Relaxed structures: Re(0001) on CaSnO3(001) (orthorhombic perovskite structure)

The metal film is strained to fit the substrate, and the learned potential PET-MAD placed it. DFT then relaxed the substrate's upper half and the film's two nearest planes, with the rest of the film rigid.

The interface (16 Ca, 48 O, 56 Re and 16 Sn atoms), relaxed in r2SCAN+rVV10:
136
Lattice="5.6703 7.8699 0 -5.6703 7.8699 0 0 0 29.6665" pbc="T T F"
O -0.964 3.852 5.5
O -0.965 7.945 5.5
O 4.706 7.945 5.5
O -0.964 11.722 5.5
O -3.133 5.899 5.723
O 2.537 5.899 5.723
Ca 0.145 5.899 5.983
Ca 0.145 13.769 5.983
Ca 0.12 1.964 6.239
Ca 0.12 9.834 6.239
Sn -2.663 4.014 6.45
Sn -2.663 11.884 6.45
Sn -2.663 7.784 6.45
Sn 3.007 7.784 6.45
O -3.16 9.834 6.548
O 2.511 9.834 6.548
O 1.186 4.285 7.424
O -4.485 7.514 7.425
O 1.186 7.514 7.425
O 1.186 12.154 7.424
O -1.792 4.288 8.237
O -1.792 7.513 8.238
O 3.878 7.513 8.238
O -1.792 12.158 8.237
O -0.253 1.965 8.521
O -0.253 9.835 8.521
Sn 0.017 3.926 9.112
Sn -5.653 7.876 9.113
Sn 0.017 7.875 9.113
Sn 0.017 11.796 9.112
Ca -3.151 5.899 9.153
Ca 2.519 5.899 9.153
Ca -2.563 9.836 9.19
Ca 3.108 9.836 9.19
O 0.235 5.901 9.661
O 0.235 13.771 9.661
O 1.697 3.507 10.229
O -3.973 8.297 10.229
O 1.697 8.297 10.229
O 1.697 11.377 10.229
O -1.104 3.526 10.819
O -1.094 8.269 10.815
O 4.588 8.296 10.828
O -1.083 11.383 10.815
O -2.606 5.891 11.362
O 3.116 5.909 11.37
Ca 0.329 9.811 11.747
Ca 0.333 1.997 11.759
Sn -2.795 3.948 11.893
Sn -2.777 7.851 11.893
Sn 2.892 7.879 11.891
Sn -2.792 11.794 11.867
Ca -0.199 5.921 12.009
Ca -0.21 13.717 12.015
O -3.056 9.803 12.365
O 2.616 9.863 12.366
O 1.2 4.317 12.983
O -4.383 7.355 13.147
O 1.277 7.455 13.09
O 1.292 12.252 13.254
O -1.537 7.369 13.517
O -1.627 12.163 13.488
O -1.608 4.305 13.596
O 4.013 7.605 13.593
O -0.299 9.823 13.867
O -0.148 1.952 13.972
Ca -2.532 9.801 14.51
Ca 3.224 10.011 14.473
Ca -2.961 5.913 14.555
Ca 2.781 5.858 14.564
Sn 0.136 3.879 14.711
Sn -5.63 7.884 14.739
Sn 0.085 7.958 14.742
Sn -0.064 11.697 14.799
O 0.513 5.835 15.247
O -0.521 13.776 15.29
O 2.176 3.627 15.654
O -2.71 7.995 15.964
O 2.743 11.563 16.208
O 3.229 8.701 16.309
Re 0.882 2.898 17.213
Re -4.368 7.758 17.204
Re 0.488 5.751 17.389
Re -0.699 13.893 17.45
Re 2.914 4.412 17.517
Re -1.998 6.753 17.549
Re 0.142 8.409 17.488
Re 2.134 10.045 17.546
Re -0.339 11.106 17.503
Re 1.702 12.805 17.53
Re -1.39 3.963 17.564
Re 2.569 7.257 17.623
Re 4.765 8.95 17.627
Re -2.397 9.438 17.594
Re 1.331 4.266 19.522
Re -3.506 6.489 19.631
Re 5.426 7.531 19.625
Re -1.472 8.213 19.645
Re -3.978 9.28 19.568
Re 0.133 12.648 19.618
Re -0.652 2.598 19.69
Re -1.06 5.437 19.694
Re 3.38 5.908 19.737
Re 0.96 7.08 19.658
Re 3.009 8.763 19.709
Re 0.556 9.886 19.666
Re -1.907 10.994 19.691
Re 2.595 11.586 19.663
Re 0.888 2.746 21.951
Re -1.542 3.87 21.951
Re 2.913 4.432 21.951
Re 0.483 5.556 21.951
Re -1.947 6.681 21.951
Re 2.508 7.243 21.951
Re -4.377 7.805 21.951
Re 0.078 8.367 21.951
Re 4.533 8.929 21.951
Re -2.352 9.491 21.951
Re 2.103 10.053 21.951
Re -0.327 11.178 21.951
Re 1.698 12.864 21.951
Re -0.732 13.988 21.951
Re -0.597 2.558 24.176
Re 1.428 4.245 24.176
Re -1.002 5.369 24.176
Re 3.453 5.931 24.176
Re -3.432 6.493 24.176
Re 1.023 7.056 24.176
Re 5.478 7.618 24.176
Re -1.407 8.18 24.176
Re 3.048 8.742 24.176
Re -3.837 9.304 24.176
Re 0.618 9.866 24.176
Re -1.812 10.99 24.176
Re 2.643 11.553 24.176
Re 0.213 12.677 24.176

The substrate's slab alone (16 Ca, 48 O and 16 Sn atoms), relaxed in r2SCAN+rVV10:
80
Lattice="5.6703 7.8699 0 -5.6703 7.8699 0 0 0 29.6665" pbc="T T F"
O -0.964 3.852 5.5
O -0.965 7.945 5.5
O 4.706 7.945 5.5
O -0.964 11.722 5.5
O -3.133 5.899 5.722
O 2.537 5.899 5.722
Ca 0.145 5.899 5.983
Ca 0.145 13.769 5.983
Ca 0.12 1.964 6.239
Ca 0.12 9.834 6.239
Sn -2.663 4.014 6.45
Sn -2.663 11.884 6.45
Sn -2.663 7.784 6.45
Sn 3.007 7.784 6.45
O -3.16 9.834 6.548
O 2.511 9.834 6.548
O 1.186 4.285 7.424
O -4.485 7.514 7.425
O 1.186 7.514 7.425
O 1.186 12.154 7.424
O -1.792 4.288 8.237
O -1.792 7.513 8.238
O 3.878 7.513 8.238
O -1.792 12.158 8.237
O -0.253 1.965 8.521
O -0.253 9.835 8.521
Sn 0.017 3.926 9.112
Sn -5.653 7.876 9.113
Sn 0.017 7.875 9.113
Sn 0.017 11.796 9.112
Ca -3.151 5.899 9.153
Ca 2.519 5.899 9.153
Ca -2.563 9.836 9.19
Ca 3.108 9.836 9.19
O 0.235 5.901 9.661
O 0.235 13.771 9.661
O 1.697 3.507 10.229
O -3.973 8.297 10.229
O 1.697 8.297 10.229
O 1.697 11.377 10.229
O 4.535 8.37 10.768
O -1.133 11.327 10.797
O -1.104 3.551 10.862
O -1.125 8.256 10.864
O 3.075 5.896 11.32
O -2.619 5.892 11.383
Ca 0.378 9.86 11.701
Ca -0.311 5.962 11.837
Ca 0.267 1.96 11.922
Sn -2.892 7.876 11.937
Sn 2.896 7.875 11.902
Sn -2.798 11.8 11.912
Sn -2.78 3.939 11.956
Ca -0.283 13.81 11.991
O -3.077 9.842 12.511
O 2.704 9.857 12.548
O 1.093 4.423 12.775
O 1.037 7.719 12.85
O 1.079 12.104 12.838
O -4.595 7.494 12.983
O 4.065 7.333 13.408
O -1.79 7.356 13.622
O -1.654 12.083 13.62
O -1.614 4.426 13.788
O -0.069 2.121 14.297
Sn -0.082 7.832 14.458
Sn 0.279 4.164 14.567
Sn 0.115 11.735 14.584
O -0.517 9.728 14.747
Sn 5.589 7.876 14.841
Ca -3.294 5.935 14.876
Ca -3.012 9.807 14.859
Ca 3.277 10.008 14.856
Ca 3.154 5.965 15.17
O -0.091 13.64 15.194
O 0.424 6.184 15.345
O 1.786 11.521 15.548
O 1.895 3.929 15.621
O -3.959 7.966 15.674
O 3.915 8.106 15.896

The substrate's slab alone (16 Ca, 48 O and 16 Sn atoms), relaxed in r2SCAN+rVV10:
80
Lattice="5.6703 7.8699 0 -5.6703 7.8699 0 0 0 29.6665" pbc="T T F"
O -0.964 3.852 5.5
O -0.965 7.945 5.5
O 4.706 7.945 5.5
O -0.964 11.722 5.5
O -3.133 5.899 5.722
O 2.537 5.899 5.722
Ca 0.145 5.899 5.983
Ca 0.145 13.769 5.983
Ca 0.12 1.964 6.239
Ca 0.12 9.834 6.239
Sn -2.663 4.014 6.45
Sn -2.663 11.884 6.45
Sn -2.663 7.784 6.45
Sn 3.007 7.784 6.45
O -3.16 9.834 6.548
O 2.511 9.834 6.548
O 1.186 4.285 7.424
O -4.485 7.514 7.425
O 1.186 7.514 7.425
O 1.186 12.154 7.424
O -1.792 4.288 8.237
O -1.792 7.513 8.238
O 3.878 7.513 8.238
O -1.792 12.158 8.237
O -0.253 1.965 8.521
O -0.253 9.835 8.521
Sn 0.017 3.926 9.112
Sn -5.653 7.876 9.113
Sn 0.017 7.875 9.113
Sn 0.017 11.796 9.112
Ca -3.151 5.899 9.153
Ca 2.519 5.899 9.153
Ca -2.563 9.836 9.19
Ca 3.108 9.836 9.19
O 0.235 5.901 9.661
O 0.235 13.771 9.661
O 1.697 3.507 10.229
O -3.973 8.297 10.229
O 1.697 8.297 10.229
O 1.697 11.377 10.229
O -1.137 3.491 10.815
O -1.137 8.311 10.815
O 4.533 8.311 10.815
O -1.138 11.361 10.815
O -2.594 5.901 11.375
O 3.076 5.901 11.375
Ca 0.279 1.966 11.85
Ca 0.279 9.836 11.85
Sn -2.813 3.925 11.928
Ca -0.311 5.901 11.89
Sn -2.813 7.877 11.928
Sn 2.857 7.877 11.928
Sn -2.813 11.795 11.928
Ca -0.311 13.771 11.89
O -3.088 9.836 12.524
O 2.583 9.836 12.524
O 1.049 4.291 12.804
O -4.621 7.511 12.804
O 1.049 7.511 12.804
O 1.049 12.161 12.804
O -1.643 4.288 13.614
O -1.643 7.515 13.615
O 4.027 7.515 13.615
O -1.643 12.158 13.614
O -0.322 1.966 14.498
O -0.322 9.836 14.498
Sn 0.178 4.016 14.592
Sn -5.492 7.786 14.591
Sn 0.178 7.786 14.591
Sn 0.178 11.886 14.592
Ca -2.71 9.836 14.803
Ca 2.961 9.836 14.803
Ca -2.685 5.901 15.055
Ca 2.985 5.901 15.055
O -0.292 5.901 15.319
O -0.292 13.771 15.319
O 1.878 3.855 15.54
O -3.793 7.948 15.54
O 1.878 7.947 15.54
O 1.878 11.725 15.54

The strained film alone (56 Re atoms), relaxed in r2SCAN+rVV10:
56
Lattice="5.6703 7.8699 0 -5.6703 7.8699 0 0 0 29.6665" pbc="T T F"
Re 0.625 2.048 17.769
Re -1.805 3.172 17.769
Re 2.65 3.734 17.769
Re 0.22 4.858 17.769
Re -2.21 5.983 17.769
Re 2.245 6.545 17.769
Re -4.64 7.107 17.769
Re -0.185 7.669 17.769
Re 4.27 8.231 17.769
Re -2.615 8.793 17.769
Re 1.84 9.355 17.769
Re -0.59 10.48 17.769
Re 1.435 12.166 17.769
Re -0.995 13.29 17.769
Re -0.88 1.868 19.888
Re 1.145 3.554 19.888
Re -1.285 4.678 19.888
Re 3.17 5.24 19.888
Re -3.715 5.803 19.888
Re 0.74 6.365 19.888
Re -1.69 7.489 19.888
Re 2.765 8.051 19.888
Re -4.121 8.613 19.888
Re 0.335 9.175 19.888
Re -2.095 10.3 19.888
Re 2.36 10.862 19.888
Re -0.07 11.986 19.888
Re -0.475 14.797 19.888
Re 0.639 2.054 22.203
Re -1.791 3.178 22.203
Re 2.664 3.74 22.203
Re 0.234 4.864 22.203
Re -2.196 5.989 22.203
Re 2.259 6.551 22.203
Re -4.626 7.113 22.203
Re -0.171 7.675 22.203
Re 4.284 8.237 22.203
Re -2.601 8.799 22.203
Re 1.854 9.362 22.203
Re -0.576 10.486 22.203
Re 1.449 12.172 22.203
Re -0.981 13.296 22.203
Re -0.846 1.866 24.428
Re 1.179 3.553 24.428
Re -1.251 4.677 24.428
Re 3.204 5.239 24.428
Re -3.681 5.801 24.428
Re 0.774 6.364 24.428
Re -1.656 7.488 24.428
Re 2.799 8.05 24.428
Re -4.087 8.612 24.428
Re 0.369 9.174 24.428
Re -2.061 10.299 24.428
Re 2.394 10.861 24.428
Re -0.036 11.985 24.428
Re -0.441 14.796 24.428
